Relaxed structures: P63/mmc Co(10-10) on Fm-3m Ac(100)

5 cells of Co(10-10) on 3 of Ac(100), with [0001] along [011]; the film is strained by −0.1% and −2.7% in the plane and +1.5% along its normal. The learned potential PET-MAD placed the film on the substrate, for up to three pairs of terminations. DFT then relaxed up to 6 Å on each side of the interface, with the rest of the substrate held and the rest of the film rigid, and the same atoms of each slab alone.

The interface (Ac15Co60), relaxed in r2SCAN+rVV10:
75
Lattice="4.0002 0 0 0 12.0007 0 0 0 38.4" pbc="T T F"
Ac 3.998 0.007 6.965
Ac 3.998 4.007 6.965
Ac 3.998 8.008 6.965
Ac 2.001 2.006 9.571
Ac 2.001 6.006 9.571
Ac 2.001 10.006 9.571
Ac 0 0 12.255
Ac 0 4 12.255
Ac 0 8.001 12.255
Ac 1.99 6.006 14.93
Ac 1.987 9.991 14.943
Ac 1.99 2.006 14.96
Ac 3.986 4.024 17.791
Ac 3.977 7.997 17.762
Ac 3.976 11.991 17.797
Co 1.988 2.188 19.885
Co 1.986 4.614 19.943
Co 1.984 6.953 19.922
Co 1.986 9.435 19.892
Co 1.983 11.795 19.961
Co 3.986 5.816 20.625
Co 3.986 10.57 20.631
Co 3.987 1.03 20.655
Co 3.988 3.38 20.684
Co 3.991 8.208 20.7
Co 1.988 8.197 22.035
Co 1.989 1 22.069
Co 1.988 3.392 22.058
Co 1.986 5.794 22.078
Co 1.987 10.593 22.077
Co 3.988 2.195 22.816
Co 3.988 4.606 22.817
Co 3.99 6.993 22.817
Co 3.989 9.401 22.82
Co 3.989 11.793 22.815
Co 1.989 2.196 24.207
Co 1.988 4.593 24.217
Co 1.989 6.999 24.207
Co 1.988 9.392 24.205
Co 1.989 11.796 24.22
Co 3.989 0.994 24.98
Co 3.988 3.397 24.981
Co 3.989 5.797 24.977
Co 3.989 8.196 24.981
Co 3.989 10.597 24.979
Co 1.989 0.995 26.393
Co 1.989 3.395 26.393
Co 1.989 5.795 26.393
Co 1.989 8.195 26.393
Co 1.989 10.595 26.393
Co 3.989 2.195 27.115
Co 3.989 4.595 27.115
Co 3.989 6.995 27.115
Co 3.989 9.395 27.115
Co 3.989 11.796 27.115
Co 1.989 2.195 28.561
Co 1.989 4.595 28.561
Co 1.989 6.995 28.561
Co 1.989 9.395 28.561
Co 1.989 11.796 28.561
Co 3.989 0.995 29.283
Co 3.989 3.395 29.283
Co 3.989 5.795 29.283
Co 3.989 8.195 29.283
Co 3.989 10.595 29.283
Co 1.989 0.995 30.729
Co 1.989 3.395 30.729
Co 1.989 5.795 30.729
Co 1.989 8.195 30.729
Co 1.989 10.595 30.729
Co 3.989 2.195 31.451
Co 3.989 4.595 31.451
Co 3.989 6.995 31.451
Co 3.989 9.395 31.451
Co 3.989 11.796 31.451

The strained slab of P63/mmc Co(10-10) alone (Co60), relaxed in r2SCAN+rVV10:
60
Lattice="4.0002 0 0 0 12.0007 0 0 0 25.6" pbc="T T F"
Co 1.99 2.197 7.089
Co 1.99 4.597 7.089
Co 1.99 6.997 7.089
Co 1.99 9.397 7.089
Co 1.99 11.797 7.089
Co 3.99 0.997 7.756
Co 3.99 3.397 7.756
Co 3.99 5.797 7.756
Co 3.99 8.197 7.756
Co 3.99 10.597 7.756
Co 1.99 0.997 9.168
Co 1.99 3.397 9.168
Co 1.99 5.797 9.168
Co 1.99 8.197 9.168
Co 1.99 10.597 9.168
Co 3.99 2.197 9.938
Co 3.99 4.597 9.938
Co 3.99 6.997 9.938
Co 3.99 9.397 9.938
Co 3.99 11.797 9.938
Co 1.99 2.197 11.344
Co 1.99 4.597 11.344
Co 1.99 6.997 11.344
Co 1.99 9.397 11.344
Co 1.99 11.797 11.344
Co 3.99 0.997 12.108
Co 3.99 3.397 12.107
Co 3.99 5.797 12.107
Co 3.99 8.197 12.108
Co 3.99 10.597 12.107
Co 1.99 0.997 13.523
Co 1.99 3.397 13.523
Co 1.99 5.797 13.523
Co 1.99 8.197 13.523
Co 1.99 10.597 13.523
Co 3.99 2.197 14.245
Co 3.99 4.597 14.245
Co 3.99 6.997 14.245
Co 3.99 9.397 14.245
Co 3.99 11.797 14.245
Co 1.99 2.197 15.691
Co 1.99 4.597 15.691
Co 1.99 6.997 15.691
Co 1.99 9.397 15.691
Co 1.99 11.797 15.691
Co 3.99 0.997 16.413
Co 3.99 3.397 16.413
Co 3.99 5.797 16.413
Co 3.99 8.197 16.413
Co 3.99 10.597 16.413
Co 1.99 0.997 17.859
Co 1.99 3.397 17.859
Co 1.99 5.797 17.859
Co 1.99 8.197 17.859
Co 1.99 10.597 17.859
Co 3.99 2.197 18.582
Co 3.99 4.597 18.582
Co 3.99 6.997 18.582
Co 3.99 9.397 18.582
Co 3.99 11.797 18.582
